Relaxed structures: Immm LiC(101) on Fd-3m Ge(110)

3 cells of LiC(101) on 2 of Ge(110), with [11-1] along [1-10]; the film is strained by +1.8% and −4.0% in the plane and +0.6% along its normal. The learned potential PET-MAD placed the film on the substrate, for up to three pairs of terminations. DFT then relaxed up to 6 Å on each side of the interface, with the rest of the substrate held and the rest of the film rigid, and the same atoms of each slab alone.

The strained slab of Immm LiC(101) alone (42 C and 42 Li atoms), relaxed in r2SCAN+rVV10:
84
Lattice="4.0008 0 0 0 11.316 0 0 0 33.6" pbc="T T F"
Li 0.17 0.243 7.289
Li 1.504 4.016 7.288
Li 2.837 7.787 7.288
C 0.132 2.281 7.824
C 3.41 3.295 7.818
C 1.465 6.053 7.826
C 0.742 7.067 7.819
C 2.798 9.824 7.824
C 2.077 10.839 7.819
Li 2.002 1.536 8.553
Li 3.335 5.308 8.553
Li 0.668 9.08 8.552
Li 3.895 2.873 10.101
Li 1.228 6.644 10.101
Li 2.561 10.416 10.101
C 2.482 1.111 10.815
C 1.762 2.127 10.823
C 3.816 4.883 10.815
C 3.096 5.899 10.824
C 1.149 8.655 10.815
C 0.428 9.671 10.823
Li 0.346 0.362 11.542
Li 1.68 4.134 11.542
Li 3.013 7.906 11.542
Li 2.256 1.689 13.082
Li 3.589 5.461 13.082
Li 0.922 9.233 13.082
C 0.054 0.871 13.8
C 2.252 3.749 13.809
C 1.388 4.643 13.8
C 3.586 7.521 13.809
C 2.721 8.415 13.8
C 0.919 11.293 13.809
Li 0.054 2.937 14.528
Li 1.388 6.709 14.528
Li 2.722 10.481 14.528
Li 0.596 0.516 16.073
Li 1.929 4.288 16.073
Li 3.263 8.06 16.073
C 0.592 2.575 16.801
C 3.729 3.47 16.792
C 1.926 6.348 16.801
C 1.061 7.242 16.792
C 3.26 10.12 16.801
C 2.395 11.014 16.792
Li 2.395 1.763 17.52
Li 3.729 5.535 17.52
Li 1.062 9.307 17.52
Li 0.269 3.114 19.064
Li 1.603 6.886 19.064
Li 2.937 10.658 19.064
C 2.933 1.402 19.792
C 2.069 2.296 19.783
C 0.266 5.174 19.792
C 3.402 6.068 19.783
C 1.6 8.946 19.792
C 0.735 9.84 19.783
Li 0.736 0.589 20.511
Li 2.069 4.361 20.511
Li 3.403 8.133 20.511
Li 2.637 1.909 22.047
Li 3.971 5.681 22.047
Li 1.304 9.453 22.047
C 1.228 0.153 22.758
C 0.503 1.163 22.772
C 2.561 3.925 22.758
C 1.837 4.935 22.772
C 3.895 7.697 22.758
C 3.17 8.707 22.772
Li 0.431 3.181 23.495
Li 1.765 6.953 23.495
Li 3.098 10.725 23.495
Li 0.99 0.735 25.045
Li 2.323 4.507 25.045
Li 3.657 8.279 25.045
C 0.933 2.758 25.775
C 0.207 3.768 25.754
C 2.266 6.53 25.775
C 1.54 7.54 25.754
C 3.6 10.302 25.775
C 2.874 11.312 25.754
Li 2.852 2.042 26.311
Li 0.184 5.814 26.311
Li 1.518 9.586 26.311
